Relaxed structures from a DFT study of an N vacancy near the interface of Si3N4 on the polar faces of GaN

They can include metastable forms and reference structures, such as a clean host or a free molecule. Learned potentials proposed many of the starting structures, and made any amorphous part.

A periodic cell (Ga150H42N291Si100, charge -1), relaxed in HSE06:
583
Lattice="11.0371 11.4701 0 -11.9201 11.4701 0 -0.2932 -0.2245 23.9293" pbc="T T T"
H -4.223 10.281 0.02
H 7.259 10.3 0.026
N -1.755 12.695 0.439
N 9.719 12.698 0.449
N 0.031 6.626 0.54
N -0.413 18.098 0.538
N -2.294 4.403 0.685
N -2.736 15.871 0.679
N 0.763 3.563 0.833
N 2.17 8.854 0.841
N -0.935 9.63 0.792
N -7.177 11.081 0.773
N 4.307 11.084 0.778
N -4.926 13.426 0.802
N 6.553 13.43 0.822
N -8.084 14.178 0.833
N 3.398 14.182 0.839
N 0.322 15.033 0.831
N -5.789 16.446 0.757
N 5.691 16.447 0.765
N 1.72 20.323 0.845
N -1.384 21.103 0.796
N 3.055 5.773 0.878
N -3.172 7.353 0.93
N -6.215 8.073 0.903
N 5.267 8.077 0.897
N -10.238 11.895 0.862
N 1.248 11.897 0.86
N 2.612 17.244 0.887
N -3.615 18.824 0.926
N -4.058 10.393 1.007
N 7.421 10.399 1.015
Ga -3.181 13.961 1.244
Ga -2.244 10.965 1.318
Ga 9.232 10.967 1.335
Ga 8.299 13.965 1.258
Ga 0.403 1.677 1.365
Ga -0.526 4.871 1.417
Ga 4.752 6.26 1.413
Ga 1.782 7.026 1.371
Ga -1.342 7.835 1.355
Ga 0.845 10.178 1.4
Ga -5.39 11.732 1.442
Ga -0.035 13.147 1.359
Ga -6.229 14.634 1.398
Ga 5.251 14.639 1.414
Ga -0.967 16.343 1.412
Ga 4.309 17.726 1.424
Ga 1.335 18.495 1.377
Ga -1.787 19.306 1.356
Ga 0.394 21.647 1.407
Ga 2.583 4.08 1.465
Ga -3.632 5.557 1.462
Ga -7.565 9.333 1.497
Ga 3.921 9.334 1.501
Ga 6.091 11.734 1.459
Ga -8.547 12.365 1.452
Ga 2.938 12.368 1.457
Ga 2.141 15.55 1.47
Ga -4.075 17.028 1.452
Ga -4.479 8.608 1.566
Ga 7.001 8.611 1.564
N 0.353 1.737 3.341
N -0.511 4.828 3.338
N -1.371 7.839 3.316
N -2.256 10.927 3.296
N 9.219 10.929 3.314
N -0.083 13.207 3.335
N -3.121 13.959 3.254
N 8.358 13.969 3.275
N -0.948 16.3 3.33
N -1.818 19.309 3.314
N 2.569 3.996 3.406
N -3.604 5.543 3.382
N 4.814 6.317 3.38
N 1.692 7.086 3.355
N -7.574 9.355 3.415
N 3.916 9.357 3.419
N 0.82 10.116 3.37
N -5.389 11.652 3.394
N 6.096 11.656 3.412
N -8.449 12.407 3.402
N 3.039 12.412 3.408
N -6.271 14.716 3.354
N 5.213 14.725 3.374
N 2.129 15.465 3.411
N -4.046 17.008 3.37
N 4.371 17.78 3.392
N 1.242 18.553 3.361
N 0.364 21.583 3.378
N -4.477 8.603 3.467
N 7.005 8.605 3.464
Ga -4.909 13.455 3.945
Ga 0.803 3.504 4.002
Ga -2.266 4.262 3.986
Ga 3.026 5.801 3.983
Ga -0.049 6.595 4.021
Ga -3.126 7.328 4.022
Ga 2.129 8.855 4.032
Ga -0.944 9.639 3.982
Ga -4.022 10.419 4.008
Ga 7.456 10.412 4.03
Ga -10.242 11.912 3.992
Ga 1.244 11.917 3.99
Ga -1.825 12.697 3.987
Ga 9.65 12.699 4.002
Ga 6.572 13.459 3.964
Ga -8.022 14.194 4.024
Ga 3.46 14.198 4.034
Ga 0.36 14.975 4
Ga -2.704 15.723 3.962
Ga -5.827 16.488 4.002
Ga 5.66 16.494 4.027
Ga 2.576 17.272 3.99
Ga -0.504 18.068 4.032
Ga -3.571 18.794 4.019
Ga 1.675 20.323 4.034
Ga -1.396 21.1 4.002
Ga -6.252 8.077 4.064
Ga 5.238 8.077 4.072
Ga -7.137 11.149 4.056
Ga 4.347 11.149 4.067
N -2.263 4.27 5.936
N 3.025 5.798 5.946
N -0.941 9.636 5.939
N -1.82 12.675 5.946
N -4.914 13.44 5.913
N 6.567 13.448 5.934
N -2.69 15.713 5.899
N -5.827 16.48 5.93
N -3.585 18.785 5.949
N -1.387 1.214 5.963
N 0.809 3.504 5.955
N -0.061 6.575 5.966
N -3.133 7.336 5.961
N -6.254 8.087 5.996
N 5.244 8.086 6.005
N 2.144 8.867 5.979
N -4.021 10.402 5.957
N 7.455 10.388 5.982
N -7.138 11.147 5.997
N 4.347 11.148 6.008
N -10.24 11.912 5.963
N 1.252 11.92 5.962
N -8.027 14.197 5.969
N 3.462 14.207 5.982
N 0.369 14.974 5.952
N 5.671 16.498 5.967
N 2.57 17.273 5.955
N -0.527 18.054 5.979
N 1.682 20.334 5.98
N -1.405 21.088 5.963
Ga -4.043 16.979 6.513
Ga 0.38 1.724 6.629
Ga -2.715 2.486 6.592
Ga 2.581 4.017 6.601
Ga -0.497 4.783 6.596
Ga -3.596 5.546 6.57
Ga 4.791 6.29 6.603
Ga 1.72 7.078 6.601
Ga -1.371 7.868 6.606
Ga -4.475 8.615 6.58
Ga 7.027 8.588 6.63
Ga -7.59 9.361 6.618
Ga 3.913 9.356 6.633
Ga 0.82 10.142 6.626
Ga -2.257 10.898 6.61
Ga 9.216 10.901 6.63
Ga -5.361 11.666 6.595
Ga 6.124 11.665 6.609
Ga -8.48 12.422 6.621
Ga 3.01 12.427 6.629
Ga -0.059 13.194 6.622
Ga -3.156 13.942 6.568
Ga -6.251 14.695 6.577
Ga 5.233 14.706 6.598
Ga 2.134 15.488 6.605
Ga -0.943 16.253 6.591
Ga 4.334 17.763 6.607
Ga 1.25 18.548 6.613
Ga 0.354 21.606 6.634
Ga -1.862 19.323 6.663
N -4.064 16.909 8.399
N -2.72 2.501 8.541
N -0.485 4.791 8.546
N -3.603 5.563 8.506
N 4.801 6.283 8.546
N 1.729 7.084 8.541
N -4.483 8.616 8.523
N -3.158 13.917 8.514
N -6.269 14.663 8.52
N 5.226 14.705 8.548
N -0.927 16.26 8.537
N 0.394 1.73 8.598
N 2.584 4.019 8.558
N -6.705 6.284 8.553
N -1.364 7.894 8.553
N 7.046 8.578 8.579
N -7.595 9.345 8.555
N 3.924 9.34 8.572
N -10.681 10.135 8.6
N 0.833 10.139 8.597
N -2.255 10.887 8.569
N 9.22 10.915 8.583
N -5.372 11.641 8.553
N 6.116 11.657 8.563
N -8.481 12.419 8.573
N 3.013 12.431 8.581
N -0.048 13.192 8.593
N 2.134 15.487 8.56
N 1.241 18.555 8.555
N -1.902 19.346 8.624
Ga -2.273 4.302 9.134
Ga -0.041 6.599 9.144
Ga -3.14 7.35 9.125
Ga -6.249 8.076 9.144
Ga -2.714 15.724 9.086
Ga -5.8 16.442 9.13
Ga -1.389 1.234 9.199
Ga 0.842 3.517 9.242
Ga -5.358 5.017 9.163
Ga 3.035 5.8 9.207
Ga 5.284 8.065 9.188
Ga -9.358 8.856 9.231
Ga 2.162 8.853 9.232
Ga -4.03 10.385 9.187
Ga 7.455 10.381 9.206
Ga -7.161 11.13 9.175
Ga 4.333 11.135 9.186
Ga -1.827 12.677 9.189
Ga -4.928 13.429 9.175
Ga 6.554 13.445 9.195
Ga -8.027 14.204 9.212
Ga 3.454 14.22 9.221
Ga 0.386 14.988 9.24
Ga 2.549 17.273 9.209
Ga -0.547 18.085 9.178
Ga -0.918 9.668 9.286
Ga -10.219 11.903 9.287
Ga 1.273 11.91 9.283
Ga -3.664 18.63 9.316
Ga -1.397 21.132 9.317
N -3.125 7.38 11.04
N -2.698 15.76 11.004
N -1.397 1.302 11.134
N -2.276 4.362 11.058
N -5.35 5.002 11.114
N -0.038 6.645 11.063
N -6.231 8.046 11.081
N 5.404 8.057 11.121
N -7.19 11.086 11.112
N 4.288 11.1 11.119
N -1.848 12.698 11.128
N -4.925 13.41 11.142
N -5.801 16.397 11.076
N -0.617 18.194 11.093
N 0.849 3.555 11.235
N 3.048 5.825 11.152
N -9.332 8.847 11.186
N 2.202 8.836 11.188
N -4.037 10.384 11.157
N 7.44 10.496 11.153
N 6.548 13.468 11.161
N -8.021 14.223 11.166
N 3.447 14.24 11.175
N 0.378 15.023 11.231
N 2.525 17.298 11.154
N -0.901 9.736 11.317
N -10.171 11.932 11.264
N 1.279 11.905 11.261
N -1.298 21.337 11.339
Ga -4.026 17.165 11.447
Ga -0.983 16.383 11.627
Ga -2.705 2.588 11.702
Ga -0.507 4.88 11.653
Ga -3.612 5.631 11.72
Ga -6.708 6.259 11.711
Ga 4.874 6.259 11.7
Ga -1.374 7.897 11.734
Ga -4.477 8.581 11.706
Ga 7.307 8.627 11.75
Ga -7.546 9.278 11.749
Ga 4.021 9.265 11.747
Ga -5.433 11.616 11.712
Ga 6.035 11.658 11.721
Ga -3.145 14.024 11.676
Ga 0.375 1.738 11.842
Ga 1.706 7.06 11.819
Ga -0.09 13.199 11.836
Ga -6.246 14.672 11.767
Ga 5.216 14.705 11.777
Ga 1.163 18.555 11.817
Ga -2.008 19.581 11.819
Ga 2.633 4.073 11.915
Ga -2.336 10.993 11.858
Ga 9.147 11.058 11.852
Ga -8.407 12.443 11.854
Ga 3.052 12.436 11.861
Ga 2.147 15.539 11.924
Ga -10.52 10.146 12.016
Ga 0.963 10.105 12.002
H 0.232 1.543 13.386
H -8.115 12.598 13.45
H 3.296 12.59 13.446
H -0.227 13.011 13.382
N -3.775 17.32 13.435
N -5.808 11.469 13.547
N -2.989 14.44 13.521
N -2.533 2.958 13.559
N -0.676 5.203 13.589
N -3.391 5.775 13.636
N -6.467 6.094 13.607
N 5.049 6.093 13.605
N -1.481 7.816 13.631
N -4.493 8.271 13.596
N 6.987 8.319 13.642
N 5.664 11.493 13.557
N -1.111 16.691 13.563
N 1.403 7.14 13.741
N -7.41 8.676 13.745
N 4.062 8.674 13.748
N -1.875 19.354 13.716
N 2.962 4.286 13.8
N 2.504 15.747 13.805
N 0.974 18.605 13.75
N -2.896 11.484 13.93
N 8.584 11.488 13.948
N -6.342 14.595 13.867
N 5.132 14.604 13.879
H -0.01 4.54 14.009
N -9.886 9.828 13.969
N 1.567 9.824 13.965
H -0.453 16.022 13.982
Si -2.775 16.088 13.982
Si -2.318 4.576 14.082
H -7.198 9.611 14.122
H 4.273 9.608 14.128
H -5.369 14.837 14.079
H 6.101 14.859 14.095
Si -3.496 18.917 14.121
Si -3.075 7.414 14.15
Si -5.981 7.601 14.194
Si 5.506 7.61 14.191
Si -0.214 6.839 14.263
Si -0.645 18.318 14.272
H 0 14.151 14.445
Si -7.352 16.118 14.354
Si 4.105 16.113 14.364
H 0.462 2.662 14.461
Si 2.386 8.348 14.481
H -2.155 11.001 14.484
H 9.324 10.983 14.483
Si 1.953 19.812 14.481
Si -4.515 11.191 14.622
Si 6.961 11.179 14.622
Si -6.33 12.801 14.563
Si 5.171 12.812 14.591
Si -3.094 13.211 14.69
Si 8.399 13.19 14.72
N 0.103 14.885 15.149
N 0.565 3.404 15.156
Si 2.187 3.915 15.267
Si -10.575 10.597 15.258
Si 0.893 10.612 15.254
N 6.82 12.849 15.297
N -4.668 12.854 15.273
Si 1.727 15.383 15.273
N -10.394 12.275 15.513
N 1.077 12.289 15.511
N -2.26 4.332 15.748
N -0.811 10.669 15.674
N -2.737 15.849 15.664
N -1.24 22.119 15.68
N -8.55 14.21 15.846
N -1.368 1.843 15.912
N -5.78 7.647 15.907
N 5.681 7.646 15.91
N -3.006 7.859 15.857
N -4.884 10.179 15.926
N 6.591 10.175 15.933
N -7.262 11.932 15.901
N 4.217 11.942 15.908
N -1.835 13.334 15.892
N 2.921 14.217 15.854
N -3.464 19.287 15.863
N -0.386 6.788 16.014
N -0.823 18.245 16.025
Si -1.34 14.968 16.129
N -7.213 16.297 16.091
N 4.258 16.303 16.095
Si -0.853 3.464 16.17
N -8.666 8.039 16.174
N 2.797 8.052 16.175
Si -0.094 0.804 16.283
Si -0.551 12.302 16.273
Si -8.895 12.648 16.279
Si 2.58 12.653 16.281
H -2.906 16.627 16.285
H -2.412 5.121 16.361
N 1.955 5.257 16.404
Si -4.438 8.591 16.434
Si 7.035 8.576 16.428
N 1.503 16.716 16.418
Si -1.668 7.586 16.896
Si -7.096 7.927 16.902
Si 4.37 7.935 16.903
N -10.186 10.026 16.899
N 1.281 10.042 16.896
Si -6.205 10.866 16.913
Si 5.274 10.867 16.917
Si -2.115 19.041 16.892
Si -7.386 14.807 16.98
Si 4.09 14.811 16.986
H -5.515 13.51 17.055
H 5.967 13.517 17.065
Si 3.45 5.392 17.203
Si 0.498 5.753 17.152
Si 3.001 16.863 17.209
Si 0.044 17.214 17.158
Si -0.372 10.216 17.292
Si -0.802 21.664 17.297
N -7.227 9.576 17.525
N 4.24 9.584 17.526
N -0.403 4.215 17.614
Si -8.962 9.16 17.596
Si 2.505 9.173 17.593
N -0.891 15.687 17.591
N -6.234 13.817 17.715
N 5.245 13.824 17.721
H -4.665 6.05 17.842
H -5.114 17.529 17.843
N -1.174 8.922 17.931
N -9.327 12.825 17.926
N 2.153 12.825 17.929
N -1.616 20.379 17.933
N -0.141 0.311 18.005
N -0.598 11.802 17.996
N -2.075 6.435 18.089
N 4.06 6.699 18.102
N -4.392 8.768 18.15
N 7.08 8.767 18.148
N -2.521 17.903 18.096
N 3.625 18.167 18.104
N 3.502 4 18.203
N -5.073 11.59 18.172
N 6.404 11.591 18.177
N 3.062 15.473 18.212
H -9.877 12.086 18.333
H 1.605 12.085 18.338
N 0.604 6.749 18.586
N 0.161 18.207 18.595
H -3.187 13.608 18.669
H 8.306 13.613 18.674
Si -3.545 5.993 18.796
Si -3.993 17.466 18.794
Si -4.109 10.36 18.874
Si 7.367 10.358 18.873
Si -9.244 14.198 18.938
Si 2.238 14.197 18.942
Si -1.411 3.89 19.049
Si -1.872 15.36 19.038
N -1.823 2.208 19.121
Si -6.016 12.746 19.148
N -2.284 13.679 19.127
Si 5.463 12.747 19.152
N -3.119 4.428 19.34
N -9.365 8.841 19.331
N 2.109 8.848 19.33
N -3.574 15.898 19.332
Si -1.111 0.681 19.419
Si -0.908 6.514 19.374
Si -1.56 12.161 19.417
Si -1.355 17.979 19.378
N -2.5 10.674 19.496
N 8.978 10.67 19.495
Si -1.367 9.299 19.632
Si -1.812 20.763 19.63
Si -4.974 8.124 19.714
Si 6.502 8.124 19.712
Si 4.275 6.278 19.82
Si 3.836 17.745 19.823
Si 1.604 7.266 19.934
Si 1.162 18.731 19.936
N 1.304 3.029 19.966
N -6.939 11.401 19.951
N 4.541 11.403 19.956
N 0.863 14.498 19.964
N -0.545 4.979 20.076
N -8.105 13.759 20.122
N 3.377 13.76 20.126
N -0.994 16.437 20.069
N -3.977 6.859 20.246
N -6.496 16.373 20.178
N 4.988 16.373 20.182
N -4.424 18.33 20.248
N 2.563 5.861 20.27
N -1.58 7.776 20.315
N -6.579 7.924 20.269
N 4.896 7.925 20.268
N -4.836 9.753 20.313
N 6.641 9.752 20.314
N 2.125 17.329 20.272
N -2.023 19.243 20.32
Si -4.366 4.047 20.437
N -5.525 13.95 20.359
N 5.959 13.951 20.364
Si -4.814 15.517 20.433
N -9.779 11.786 20.502
N 1.701 11.788 20.504
Si 1.128 4.657 20.611
N -0.024 9.891 20.583
Si -9.758 10.059 20.568
Si 1.721 10.062 20.572
Si 0.68 16.124 20.607
N -0.466 21.356 20.579
Si -6.693 9.738 20.796
Si 4.786 9.739 20.798
Si -8.145 12.197 20.797
Si 3.335 12.198 20.803
Si -7.025 14.831 20.755
Si 4.458 14.832 20.759
Si 1.133 1.598 21.05
Si 0.692 13.07 21.049
N -0.486 0.932 21.138
H -0.382 10.705 21.097
N -0.928 12.406 21.133
H -0.823 22.167 21.097
Si -2.784 7.372 21.466
N 0.696 7.36 21.548
H 0.149 8.219 21.498
Si -3.23 18.84 21.467
N 0.254 18.829 21.549
H -0.293 19.687 21.497
N -8.336 9.885 21.662
N 3.143 9.886 21.666
Si -4.215 10.09 21.911
Si 7.263 10.088 21.912
N -4.113 4.3 22.176
N -3.548 11.745 22.15
N 7.931 11.744 22.154
N -4.557 15.769 22.17
N 0.773 4.825 22.321
N -3.279 8.739 22.319
N 8.199 8.738 22.322
N 0.329 16.295 22.317
N -1.933 6.024 22.36
N -5.946 10.144 22.396
N 5.533 10.145 22.398
N -7.403 15.097 22.413
N 4.079 15.097 22.417
N -2.376 17.492 22.358
Si -1.669 1.251 22.508
N 1.676 2.297 22.535
N -1.356 3.027 22.526
H -4.349 12.287 22.491
H 7.129 12.285 22.492
N -7.846 12.402 22.473
N 3.634 12.403 22.478
Si -2.11 12.722 22.503
N 1.236 13.769 22.535
N -1.797 14.497 22.523
H -5.987 6.112 22.568
H 5.487 6.112 22.562
Si -0.167 6.231 22.643
Si -0.61 17.701 22.643
Si -2.508 4.392 22.839
Si -2.95 15.861 22.834
Si -6.134 16.185 22.937
Si 5.347 16.185 22.944
Si 0.38 3.347 23.041
Si -7.425 10.822 22.952
Si 4.056 10.823 22.957
Si -8.494 13.869 23.042
Si 2.987 13.87 23.047
Si -0.062 14.818 23.039
H -1.294 9.389 23.702
H -1.746 20.867 23.707
H -6.468 7.9 23.815
H 5.014 7.911 23.809
H 1.934 8.632 23.751
H -3.957 18.762 23.847
H 1.477 20.1 23.754
H -3.515 7.284 23.851
